Relaxed crystal structures

MnFe (P4/mmm), relaxed in r2SCAN:
{"group": "P4/mmm", "cell": {"a": 2.626, "c": 3.782}, "sites": [["Mn", "1d", 0.5, 0.5, 0.5], ["Fe", "1a", 0, 0, 0]]}

Mn2Fe5Al (P4/mmm), relaxed in r2SCAN:
{"group": "P4/mmm", "cell": {"a": 2.914, "c": 11.795}, "sites": [["Al", "1a", 0, 0, 0], ["Mn", "2h", 0.5, 0.5, 0.1373], ["Fe", "2g", 0, 0, 0.264], ["Fe", "2h", 0.5, 0.5, 0.3801], ["Fe", "1b", 0, 0, 0.5]]}

Mn3Fe5 (P4/mmm), relaxed in r2SCAN:
{"group": "P4/mmm", "cell": {"a": 2.941, "c": 11.552}, "sites": [["Mn", "1a", 0, 0, 0], ["Mn", "2h", 0.5, 0.5, 0.1335], ["Fe", "2g", 0, 0, 0.2634], ["Fe", "2h", 0.5, 0.5, 0.3793], ["Fe", "1b", 0, 0, 0.5]]}

Mn2Fe5Cu (P4/mmm), relaxed in r2SCAN:
{"group": "P4/mmm", "cell": {"a": 2.933, "c": 11.579}, "sites": [["Cu", "1a", 0, 0, 0], ["Mn", "2h", 0.5, 0.5, 0.1309], ["Fe", "2g", 0, 0, 0.2641], ["Fe", "2h", 0.5, 0.5, 0.3789], ["Fe", "1b", 0, 0, 0.5]]}

MnFe2Co (P4/mmm), relaxed in r2SCAN:
{"group": "P4/mmm", "cell": {"a": 2.847, "c": 11.78}, "sites": [["Fe", "1a", 0, 0, 0], ["Mn", "2h", 0.5, 0.5, 0.1336], ["Co", "2g", 0, 0, 0.2589], ["Fe", "2h", 0.5, 0.5, 0.3749], ["Fe", "1b", 0, 0, 0.5]]}

MnFe3 (P4/mmm), relaxed in r2SCAN:
{"group": "P4/mmm", "cell": {"a": 2.887, "c": 11.666}, "sites": [["Fe", "1a", 0, 0, 0], ["Mn", "2h", 0.5, 0.5, 0.1291], ["Fe", "2g", 0, 0, 0.259], ["Fe", "2h", 0.5, 0.5, 0.3779], ["Fe", "1b", 0, 0, 0.5]]}

MnFe3Co (P4/mmm), relaxed in r2SCAN:
{"group": "P4/mmm", "cell": {"a": 2.847, "c": 14.425}, "sites": [["Fe", "1a", 0, 0, 0], ["Mn", "2h", 0.5, 0.5, 0.1007], ["Co", "2g", 0, 0, 0.2039], ["Fe", "2h", 0.5, 0.5, 0.2975], ["Fe", "2g", 0, 0, 0.4011], ["Fe", "1d", 0.5, 0.5, 0.5]]}
